Relaxed crystal structures

Ta2W2O11 (C2), relaxed in r2SCAN+rVV10:
{"group": "C2", "cell": {"a": 9.801, "b": 5.165, "c": 10.482, "beta": 124.28}, "sites": [["Ta", "4c", 0.2261, 0.1671, 0.113], ["W", "4c", 0.1848, 0.7056, 0.3394], ["O", "2a", 0, 0.0548, 0], ["O", "4c", 0.2965, 0.5342, 0.5158], ["O", "4c", 0.172, 0.452, 0.2136], ["O", "4c", 0.2938, 0.9388, 0.2993], ["O", "4c", 0.4696, 0.2645, 0.2545], ["O", "4c", 0.2045, 0.3946, 0.9623]]}

Ta14W14O76Te (R3), relaxed in r2SCAN+rVV10:
{"group": "R3", "cell": {"a": 14.946, "c": 25.474}, "sites": [["Ta", "3a", 0, 0, 0.1282], ["Ta", "9b", 0.1391, 0.4245, 0.1246], ["Ta", "9b", 0.8574, 0.5706, 0.1225], ["Ta", "3a", 0, 0, 0.8673], ["Ta", "9b", 0.1429, 0.4237, 0.8701], ["Ta", "9b", 0.8574, 0.5713, 0.8677], ["W", "3a", 0, 0, 0.388], ["W", "9b", 0.1426, 0.4281, 0.381], ["W", "9b", 0.8548, 0.5692, 0.3832], ["W", "3a", 0, 0, 0.6095], ["W", "9b", 0.1471, 0.4292, 0.6106], ["W", "9b", 0.8563, 0.5726, 0.6102], ["Te", "3a", 0, 0, 0.2905], ["O", "9b", 0.1414, 0.4305, 0.3133], ["O", "9b", 0.85, 0.5627, 0.3156], ["O", "3a", 0, 0, 0.6773], ["O", "9b", 0.1476, 0.4307, 0.6785], ["O", "9b", 0.8611, 0.582, 0.6777], ["O", "9b", 0.144, 0.9289, 0.4965], ["O", "9b", 0.429, 0.7852, 0.495], ["O", "9b", 0.7086, 0.6402, 0.4947], ["O", "9b", 0.0021, 0.5015, 0.4954], ["O", "9b", 0.2847, 0.3569, 0.495], ["O", "9b", 0.5743, 0.2133, 0.5009], ["O", "9b", 0.8563, 0.0738, 0.4962], ["O", "9b", 0.0252, 0.9092, 0.0777], ["O", "9b", 0.309, 0.7653, 0.0758], ["O", "9b", 0.593, 0.622, 0.0717], ["O", "9b", 0.8793, 0.4793, 0.0712], ["O", "9b", 0.166, 0.3372, 0.0724], ["O", "9b", 0.4512, 0.1923, 0.0727], ["O", "9b", 0.738, 0.0506, 0.0725], ["O", "9b", 0.9739, 0.0893, 0.9184], ["O", "9b", 0.6894, 0.2338, 0.9184], ["O", "9b", 0.4053, 0.3783, 0.9184], ["O", "9b", 0.1086, 0.5124, 0.9175], ["O", "9b", 0.8369, 0.6631, 0.9198], ["O", "9b", 0.561, 0.8148, 0.9202], ["O", "9b", 0.2616, 0.9527, 0.9194]]}

Ta14W13MoO76Te (R3), relaxed in r2SCAN+rVV10:
{"group": "R3", "cell": {"a": 14.948, "c": 25.453}, "sites": [["Ta", "3a", 0, 0, 0.1282], ["Ta", "9b", 0.14, 0.4252, 0.1247], ["Ta", "9b", 0.8573, 0.5707, 0.123], ["Ta", "3a", 0, 0, 0.8678], ["Ta", "9b", 0.1425, 0.4241, 0.8702], ["Ta", "9b", 0.8571, 0.5714, 0.8681], ["Mo", "3a", 0, 0, 0.3887], ["W", "9b", 0.1426, 0.4281, 0.3814], ["W", "9b", 0.8549, 0.5693, 0.3834], ["W", "3a", 0, 0, 0.61], ["W", "9b", 0.1466, 0.4292, 0.611], ["W", "9b", 0.8572, 0.5733, 0.6106], ["Te", "3a", 0, 0, 0.2919], ["O", "9b", 0.1418, 0.4301, 0.3137], ["O", "9b", 0.8511, 0.563, 0.3157], ["O", "3a", 0, 0, 0.6778], ["O", "9b", 0.147, 0.4311, 0.6789], ["O", "9b", 0.8614, 0.5814, 0.6782], ["O", "9b", 0.1441, 0.9289, 0.4967], ["O", "9b", 0.4289, 0.7852, 0.4954], ["O", "9b", 0.7092, 0.6404, 0.495], ["O", "9b", 0.0021, 0.5011, 0.4958], ["O", "9b", 0.2849, 0.3571, 0.4956], ["O", "9b", 0.5741, 0.2135, 0.5009], ["O", "9b", 0.856, 0.0736, 0.4967], ["O", "9b", 0.025, 0.9092, 0.0776], ["O", "9b", 0.3081, 0.7646, 0.0761], ["O", "9b", 0.593, 0.6219, 0.0721], ["O", "9b", 0.8794, 0.4793, 0.0718], ["O", "9b", 0.1659, 0.3371, 0.0725], ["O", "9b", 0.4511, 0.1925, 0.0729], ["O", "9b", 0.7381, 0.0505, 0.0731], ["O", "9b", 0.9747, 0.09, 0.9188], ["O", "9b", 0.6901, 0.2343, 0.9188], ["O", "9b", 0.4055, 0.3774, 0.9193], ["O", "9b", 0.1093, 0.5134, 0.918], ["O", "9b", 0.8366, 0.6632, 0.9203], ["O", "9b", 0.5601, 0.8145, 0.9203], ["O", "9b", 0.262, 0.9525, 0.9199]]}

MnTiTa13W13O77 (R3), relaxed in r2SCAN+rVV10:
{"group": "R3", "cell": {"a": 14.897, "c": 24.937}, "sites": [["Ti", "3a", 0, 0, 0.1283], ["Ta", "9b", 0.1395, 0.4204, 0.1279], ["Ta", "9b", 0.8564, 0.572, 0.1267], ["Ta", "3a", 0, 0, 0.8729], ["Ta", "9b", 0.1511, 0.4336, 0.8745], ["Ta", "9b", 0.8544, 0.5718, 0.8713], ["Mn", "3a", 0, 0, 0.388], ["W", "9b", 0.1432, 0.4257, 0.3838], ["W", "9b", 0.8543, 0.5695, 0.3847], ["W", "3a", 0, 0, 0.615], ["W", "9b", 0.1424, 0.4278, 0.6156], ["W", "9b", 0.8587, 0.5749, 0.617], ["O", "3a", 0, 0, 0.325], ["O", "9b", 0.1428, 0.4282, 0.3146], ["O", "9b", 0.8542, 0.5624, 0.3155], ["O", "3a", 0, 0, 0.6842], ["O", "9b", 0.1398, 0.4286, 0.6849], ["O", "9b", 0.8636, 0.5852, 0.6859], ["O", "9b", 0.1461, 0.9328, 0.4998], ["O", "9b", 0.4274, 0.786, 0.4992], ["O", "9b", 0.7161, 0.6377, 0.5002], ["O", "9b", -0.0009, 0.5019, 0.5021], ["O", "9b", 0.2823, 0.3583, 0.4985], ["O", "9b", 0.578, 0.2153, 0.5023], ["O", "9b", 0.8557, 0.068, 0.4966], ["O", "9b", 0.0298, 0.9117, 0.0787], ["O", "9b", 0.3129, 0.7567, 0.0759], ["O", "9b", 0.5878, 0.6209, 0.0747], ["O", "9b", 0.8772, 0.4797, 0.0737], ["O", "9b", 0.1694, 0.343, 0.0716], ["O", "9b", 0.4485, 0.1878, 0.0763], ["O", "9b", 0.7408, 0.0513, 0.0764], ["O", "9b", 0.9773, 0.0928, 0.924], ["O", "9b", 0.6887, 0.233, 0.9236], ["O", "9b", 0.4062, 0.379, 0.9208], ["O", "9b", 0.1226, 0.5222, 0.9269], ["O", "9b", 0.8339, 0.6616, 0.925], ["O", "9b", 0.5492, 0.8059, 0.93], ["O", "9b", 0.2649, 0.9512, 0.9237]]}

Ta15NbW16O87Te (R3m), relaxed in r2SCAN+rVV10:
{"group": "R3m", "cell": {"a": 11.302, "c": 50.869}, "sites": [["Nb", "3a", 0, 0, 0.0644], ["Ta", "9b", 0.5008, 0.4992, 0.0619], ["Ta", "3a", 0, 0, 0.5644], ["Ta", "9b", 0.4978, 0.5022, 0.5658], ["Ta", "3a", 0, 0, 0.4338], ["Ta", "9b", 0.4975, 0.5025, 0.4351], ["Ta", "3a", 0, 0, 0.939], ["Ta", "9b", 0.5006, 0.4994, 0.9372], ["W", "3a", 0, 0, 0.1969], ["W", "9b", 0.5006, 0.4994, 0.194], ["W", "3a", 0, 0, 0.3078], ["W", "9b", 0.499, 0.501, 0.3085], ["W", "3a", 0, 0, 0.691], ["W", "9b", 0.4988, 0.5012, 0.692], ["W", "3a", 0, 0, 0.807], ["W", "9b", 0.5013, 0.4987, 0.8055], ["Te", "3a", 0, 0, 0.1482], ["O", "9b", 0.5027, 0.4973, 0.1602], ["O", "3a", 0, 0, 0.3417], ["O", "9b", 0.4979, 0.5021, 0.3424], ["O", "3a", 0, 0, 0.657], ["O", "9b", 0.4965, 0.5035, 0.6581], ["O", "3a", 0, 0, 0.8409], ["O", "9b", 0.5066, 0.4934, 0.8393], ["O", "9b", 0.2501, 0.7499, 0.2508], ["O", "9b", 0.7492, 0.2508, 0.2522], ["O", "18c", 0.2517, 0.0004, 0.2514], ["O", "9b", 0.2503, 0.7497, 0.7502], ["O", "9b", 0.7506, 0.2494, 0.7482], ["O", "18c", 0.2461, -0.0008, 0.7479], ["O", "9b", 0.0806, 0.9194, 0.0384], ["O", "9b", 0.5805, 0.4195, 0.0362], ["O", "18c", 0.5811, 0.9199, 0.0368], ["O", "9b", 0.0808, 0.9192, 0.5392], ["O", "9b", 0.5804, 0.4196, 0.541], ["O", "18c", 0.5798, 0.9188, 0.5399], ["O", "9b", 0.92, 0.08, 0.4596], ["O", "9b", 0.4188, 0.5812, 0.461], ["O", "18c", 0.4071, 0.0693, 0.4595], ["O", "9b", 0.9191, 0.0809, 0.9636], ["O", "9b", 0.4196, 0.5804, 0.9625], ["O", "18c", 0.4205, 0.0813, 0.9628]]}

Ta15NbW16O87Te (Cm), relaxed in r2SCAN+rVV10:
{"group": "Cm", "cell": {"a": 21.365, "b": 11.291, "c": 19.589, "beta": 127.47}, "sites": [["Nb", "2a", 0.5532, 0, 0.6182], ["Ta", "2a", 0.0558, 0, 0.1184], ["Ta", "2a", 0.5579, 0, 0.1225], ["Ta", "2a", 0.0629, 0, 0.6253], ["Ta", "4b", 0.0555, 0.2542, 0.3708], ["Ta", "4b", 0.0613, 0.2496, 0.8741], ["Ta", "2a", 0.9412, 0, 0.8755], ["Ta", "2a", 0.4434, 0, 0.8788], ["Ta", "2a", 0.9431, 0, 0.3802], ["Ta", "2a", 0.4359, 0, 0.3737], ["Ta", "4b", 0.9398, 0.2498, 0.1265], ["Ta", "4b", 0.9431, 0.2451, 0.6305], ["W", "2a", 0.1615, 0, 0.3564], ["W", "2a", 0.6707, 0, 0.3631], ["W", "2a", 0.1745, 0, 0.8662], ["W", "2a", 0.6712, 0, 0.8615], ["W", "4b", 0.1704, 0.2524, 0.6116], ["W", "4b", 0.1712, 0.2501, 0.1145], ["W", "2a", 0.8269, 0, 0.6359], ["W", "2a", 0.3315, 0, 0.6384], ["W", "2a", 0.8286, 0, 0.1375], ["W", "2a", 0.3264, 0, 0.1326], ["W", "4b", 0.8293, 0.2501, 0.8857], ["W", "4b", 0.8286, 0.2472, 0.3874], ["Te", "2a", 0.3077, 0, 0.4578], ["O", "2a", 0.7723, 0, 0.4323], ["O", "2a", 0.2763, 0, 0.9344], ["O", "2a", 0.7729, 0, 0.9269], ["O", "4b", 0.272, 0.2604, 0.6805], ["O", "4b", 0.2729, 0.2507, 0.1824], ["O", "2a", 0.7251, 0, 0.566], ["O", "2a", 0.2299, 0, 0.5757], ["O", "2a", 0.7268, 0, 0.0716], ["O", "2a", 0.2247, 0, 0.0666], ["O", "4b", 0.7275, 0.2505, 0.8173], ["O", "4b", 0.7271, 0.2381, 0.3198], ["O", "2a", 0.1325, 0, 0.2503], ["O", "2a", 0.6346, 0, 0.2531], ["O", "2a", 0.1395, 0, 0.7565], ["O", "2a", 0.6322, 0, 0.7506], ["O", "4b", 0.1353, 0.249, 0.5017], ["O", "4b", 0.1359, 0.2499, 0.0047], ["O", "2a", 0.8631, 0, 0.746], ["O", "2a", 0.3672, 0, 0.7481], ["O", "2a", 0.8673, 0, 0.2484], ["O", "2a", 0.3643, 0, 0.2434], ["O", "4b", 0.8648, 0.2491, 0.9956], ["O", "4b", 0.8695, 0.2373, 0.4996], ["O", "2a", -0.0013, 0, -0.0019], ["O", "2a", 0.5009, 0, 0.0006], ["O", "2a", 0.0016, 0, 0.5021], ["O", "2a", 0.4913, 0, 0.496], ["O", "4b", -0.0038, 0.2527, 0.2484], ["O", "4b", 0.0045, 0.2456, 0.7527], ["O", "4b", 0.1341, 0.1207, 0.1325], ["O", "4b", 0.134, 0.3787, 0.1328], ["O", "4b", 0.1374, 0.1216, 0.6335], ["O", "4b", 0.1292, 0.3789, 0.6261], ["O", "4b", 0.1279, 0.1292, 0.3763], ["O", "4b", 0.1333, 0.3709, 0.381], ["O", "4b", 0.1383, 0.1289, 0.8858], ["O", "4b", 0.1365, 0.3711, 0.8833], ["O", "4b", 0.8661, 0.1213, 0.8671], ["O", "4b", 0.8667, 0.379, 0.8678], ["O", "4b", 0.8653, 0.1195, 0.3683], ["O", "4b", 0.8633, 0.372, 0.3602], ["O", "4b", 0.8638, 0.1287, 0.1164], ["O", "4b", 0.862, 0.3704, 0.1132], ["O", "4b", 0.8656, 0.1273, 0.6187], ["O", "4b", 0.87, 0.3643, 0.6277], ["O", "4b", -0.001, 0.1249, 0.1245], ["O", "4b", -0.001, 0.3751, 0.1248], ["O", "4b", -0.0006, 0.127, 0.3762], ["O", "4b", -0.0004, 0.3783, 0.3757], ["O", "4b", 0.0048, 0.1237, 0.63], ["O", "4b", 0.9969, 0.3752, 0.6233], ["O", "4b", 0.0011, 0.1245, 0.8748], ["O", "4b", 0.0018, 0.3748, 0.8756]]}

Ta16W16O87Te (R3m), relaxed in r2SCAN+rVV10:
{"group": "R3m", "cell": {"a": 11.301, "c": 50.86}, "sites": [["Ta", "3a", 0, 0, 0.064], ["Ta", "9b", 0.501, 0.499, 0.0621], ["Ta", "3a", 0, 0, 0.5645], ["Ta", "9b", 0.4978, 0.5022, 0.5659], ["Ta", "3a", 0, 0, 0.4338], ["Ta", "9b", 0.498, 0.502, 0.4352], ["Ta", "3a", 0, 0, 0.9392], ["Ta", "9b", 0.5006, 0.4994, 0.9373], ["W", "3a", 0, 0, 0.1971], ["W", "9b", 0.5006, 0.4994, 0.1941], ["W", "3a", 0, 0, 0.3078], ["W", "9b", 0.4989, 0.5011, 0.3086], ["W", "3a", 0, 0, 0.691], ["W", "9b", 0.499, 0.501, 0.6921], ["W", "3a", 0, 0, 0.8069], ["W", "9b", 0.5015, 0.4985, 0.8056], ["Te", "3a", 0, 0, 0.1483], ["O", "9b", 0.5027, 0.4973, 0.1602], ["O", "3a", 0, 0, 0.3417], ["O", "9b", 0.4974, 0.5026, 0.3425], ["O", "3a", 0, 0, 0.657], ["O", "9b", 0.4966, 0.5034, 0.6582], ["O", "3a", 0, 0, 0.8409], ["O", "9b", 0.5069, 0.4931, 0.8395], ["O", "9b", 0.2501, 0.7499, 0.2509], ["O", "9b", 0.7493, 0.2507, 0.2523], ["O", "18c", 0.2517, 0.0004, 0.2515], ["O", "9b", 0.2502, 0.7498, 0.7503], ["O", "9b", 0.7506, 0.2494, 0.7482], ["O", "18c", 0.2463, -0.0009, 0.748], ["O", "9b", 0.0805, 0.9195, 0.0385], ["O", "9b", 0.5805, 0.4195, 0.0363], ["O", "18c", 0.5809, 0.9198, 0.0369], ["O", "9b", 0.0808, 0.9192, 0.5392], ["O", "9b", 0.5804, 0.4196, 0.5411], ["O", "18c", 0.5798, 0.9187, 0.54], ["O", "9b", 0.92, 0.08, 0.4596], ["O", "9b", 0.4188, 0.5812, 0.4609], ["O", "18c", 0.4071, 0.0692, 0.4597], ["O", "9b", 0.9192, 0.0808, 0.9639], ["O", "9b", 0.4196, 0.5804, 0.9626], ["O", "18c", 0.4203, 0.0812, 0.9628]]}

Ta16W16O87Te (R3m), relaxed in r2SCAN:
{"group": "R3m", "cell": {"a": 11.317, "c": 52.192}, "sites": [["Ta", "3a", 0, 0, 0.0644], ["Ta", "9b", 0.5011, 0.4989, 0.0626], ["Ta", "3a", 0, 0, 0.5651], ["Ta", "9b", 0.4979, 0.5021, 0.5665], ["Ta", "3a", 0, 0, 0.4332], ["Ta", "9b", 0.4983, 0.5017, 0.4348], ["Ta", "3a", 0, 0, 0.9388], ["Ta", "9b", 0.5006, 0.4994, 0.937], ["W", "3a", 0, 0, 0.1983], ["W", "9b", 0.5007, 0.4993, 0.1956], ["W", "3a", 0, 0, 0.3067], ["W", "9b", 0.4989, 0.5011, 0.3075], ["W", "3a", 0, 0, 0.6923], ["W", "9b", 0.499, 0.501, 0.6934], ["W", "3a", 0, 0, 0.8055], ["W", "9b", 0.5015, 0.4985, 0.8043], ["Te", "3a", 0, 0, 0.1507], ["O", "9b", 0.5026, 0.4974, 0.1627], ["O", "3a", 0, 0, 0.3397], ["O", "9b", 0.4977, 0.5023, 0.3405], ["O", "3a", 0, 0, 0.6592], ["O", "9b", 0.4963, 0.5037, 0.6604], ["O", "3a", 0, 0, 0.8385], ["O", "9b", 0.508, 0.492, 0.8372], ["O", "9b", 0.2501, 0.7499, 0.2511], ["O", "9b", 0.7493, 0.2507, 0.2524], ["O", "18c", 0.2517, 0.0004, 0.2517], ["O", "9b", 0.2502, 0.7498, 0.7502], ["O", "9b", 0.7505, 0.2495, 0.748], ["O", "18c", 0.2468, -0.0007, 0.7482], ["O", "9b", 0.0806, 0.9194, 0.0396], ["O", "9b", 0.5807, 0.4193, 0.0374], ["O", "18c", 0.5813, 0.9199, 0.038], ["O", "9b", 0.081, 0.919, 0.5405], ["O", "9b", 0.5806, 0.4194, 0.5423], ["O", "18c", 0.5798, 0.9186, 0.5413], ["O", "9b", 0.9197, 0.0803, 0.4582], ["O", "9b", 0.4188, 0.5812, 0.4598], ["O", "18c", 0.4089, 0.071, 0.4588], ["O", "9b", 0.9189, 0.0811, 0.9628], ["O", "9b", 0.4194, 0.5806, 0.9616], ["O", "18c", 0.4204, 0.0815, 0.962]]}

Ta15VW16O87Se (R3m), relaxed in r2SCAN+rVV10:
{"group": "R3m", "cell": {"a": 11.269, "c": 50.466}, "sites": [["V", "3a", 0, 0, 0.0676], ["Ta", "9b", 0.4995, 0.5005, 0.0616], ["Ta", "3a", 0, 0, 0.5642], ["Ta", "9b", 0.4989, 0.5011, 0.5649], ["Ta", "3a", 0, 0, 0.4347], ["Ta", "9b", 0.4986, 0.5014, 0.435], ["Ta", "3a", 0, 0, 0.9379], ["Ta", "9b", 0.5004, 0.4996, 0.9373], ["W", "3a", 0, 0, 0.1945], ["W", "9b", 0.5002, 0.4998, 0.193], ["W", "3a", 0, 0, 0.3083], ["W", "9b", 0.5, 0.5, 0.3086], ["W", "3a", 0, 0, 0.6909], ["W", "9b", 0.4938, 0.5062, 0.6932], ["W", "3a", 0, 0, 0.8065], ["W", "9b", 0.5005, 0.4995, 0.8063], ["Se", "3a", 0, 0, 0.1493], ["O", "9b", 0.5014, 0.4986, 0.1589], ["O", "3a", 0, 0, 0.3424], ["O", "9b", 0.4999, 0.5001, 0.3428], ["O", "3a", 0, 0, 0.6566], ["O", "9b", 0.4874, 0.5126, 0.659], ["O", "3a", 0, 0, 0.8407], ["O", "9b", 0.504, 0.496, 0.8405], ["O", "9b", 0.2501, 0.7499, 0.2507], ["O", "9b", 0.7495, 0.2505, 0.251], ["O", "18c", 0.2506, 0.0002, 0.251], ["O", "9b", 0.2548, 0.7452, 0.7506], ["O", "9b", 0.7503, 0.2497, 0.7486], ["O", "18c", 0.2482, -0.0015, 0.7481], ["O", "9b", 0.0782, 0.9218, 0.0414], ["O", "9b", 0.5803, 0.4197, 0.0362], ["O", "18c", 0.5835, 0.9207, 0.037], ["O", "9b", 0.0806, 0.9194, 0.5386], ["O", "9b", 0.5807, 0.4193, 0.5395], ["O", "18c", 0.5803, 0.9195, 0.5388], ["O", "9b", 0.9197, 0.0803, 0.4606], ["O", "9b", 0.4193, 0.5807, 0.4606], ["O", "18c", 0.4117, 0.0731, 0.4602], ["O", "9b", 0.9193, 0.0807, 0.9628], ["O", "9b", 0.4198, 0.5802, 0.963], ["O", "18c", 0.4197, 0.0808, 0.963]]}
